Relaxed crystal structures

Li4AlSbO6 (C2), relaxed in r2SCAN:
{"group": "C2", "cell": {"a": 5.056, "b": 8.754, "c": 5.096, "beta": 109.3}, "sites": [["Li", "2a", 0, 0, 0], ["Li", "2a", 0, 0.3186, 0], ["Li", "2a", 0, 0.676, 0], ["Li", "2b", 0, 0.1615, 0.5], ["Al", "2b", 0, 0.8297, 0.5], ["Sb", "2b", 0, 0.4953, 0.5], ["O", "4c", 0.2173, 0.6664, 0.728], ["O", "4c", 0.2393, 0.8387, 0.2745], ["O", "4c", 0.2477, 0.9808, 0.7248]]}

Li8GeO6 (R-3), relaxed in r2SCAN:
{"group": "R-3", "cell": {"a": 5.31, "c": 14.647}, "sites": [["Ge", "3a", 0, 0, 0], ["Li", "6c", 0, 0, 0.342], ["Li", "18f", 0.2904, -0.0232, 0.2155], ["O", "18f", 0.2924, -0.0124, 0.0772]]}

Li18Ge4O17 (I-4), relaxed in r2SCAN:
{"group": "I-4", "cell": {"a": 12.801, "c": 4.519}, "sites": [["O", "2a", 0, 0, 0], ["Ge", "8g", 0.9422, 0.274, 0.268], ["O", "8g", 0.9233, 0.1561, 0.4867], ["O", "8g", 0.0537, 0.2358, 0.0612], ["O", "8g", 0.834, 0.2891, 0.0386], ["O", "8g", 0.9696, 0.3801, 0.506], ["Li", "2c", 0, 0.5, 0.25], ["Li", "2d", 0, 0.5, 0.75], ["Li", "8g", 0.0974, 0.3421, 0.7516], ["Li", "8g", 0.0403, 0.103, 0.2579], ["Li", "8g", 0.0449, 0.1403, 0.7609], ["Li", "8g", 0.7896, 0.1888, 0.7563]]}

Li6Ge2O7 (C2/c), relaxed in r2SCAN:
{"group": "C2/c", "cell": {"a": 9.833, "b": 5.588, "c": 9.424, "beta": 101.02}, "sites": [["Ge", "8f", 0.1833, 0.1275, 0.3688], ["O", "4e", 0, 0.159, 0.25], ["O", "8f", 0.2447, 0.3793, 0.2521], ["O", "8f", 0.1387, 0.364, 0.5026], ["O", "8f", 0.1223, 0.8863, 0.4689], ["Li", "8f", 0.2051, 0.6309, 0.3872], ["Li", "8f", 0.0671, 0.3546, 0.095], ["Li", "8f", 0.0683, 0.9018, 0.1115]]}

Li2GeO3 (C2/c), relaxed in r2SCAN:
{"group": "C2/c", "cell": {"a": 5.124, "b": 8.398, "c": 4.909, "beta": 112.52}, "sites": [["Ge", "4e", 0, 0.0887, 0.25], ["Li", "4e", 0, 0.4172, 0.25], ["Li", "4e", 0, 0.7425, 0.25], ["O", "4d", 0.25, 0.25, 0.5], ["O", "8f", 0.2834, 0.5741, 0.4807]]}

Li4GeO4 (P-1), relaxed in r2SCAN:
{"group": "P-1", "cell": {"a": 4.962, "b": 5.696, "c": 6.344, "alpha": 98.81, "beta": 102.21, "gamma": 70.46}, "sites": [["Ge", "2i", 0.299, 0.948, 0.1193], ["O", "2i", 0.0148, 0.777, 0.0166], ["O", "2i", 0.5595, 0.1398, 0.1687], ["O", "2i", 0.573, 0.658, 0.2235], ["O", "2i", 0.1796, 0.067, 0.3829], ["Li", "2i", 0.2914, 0.4445, 0.0564], ["Li", "2i", 0.8795, 0.8767, 0.3151], ["Li", "2i", 0.8361, 0.3274, 0.2571], ["Li", "2i", 0.4849, 0.208, 0.4881]]}

Li4GeO4 (Cmcm), relaxed in PBEsol:
{"group": "Cmcm", "cell": {"a": 7.777, "b": 7.322, "c": 6.043}, "sites": [["Li", "8e", 0.1612, 0, 0], ["Li", "8g", 0.1479, 0.727, 0.25], ["Ge", "4c", 0, 0.3398, 0.25], ["O", "8f", 0, 0.2037, 0.0057], ["O", "8g", 0.1957, 0.4631, 0.25]]}
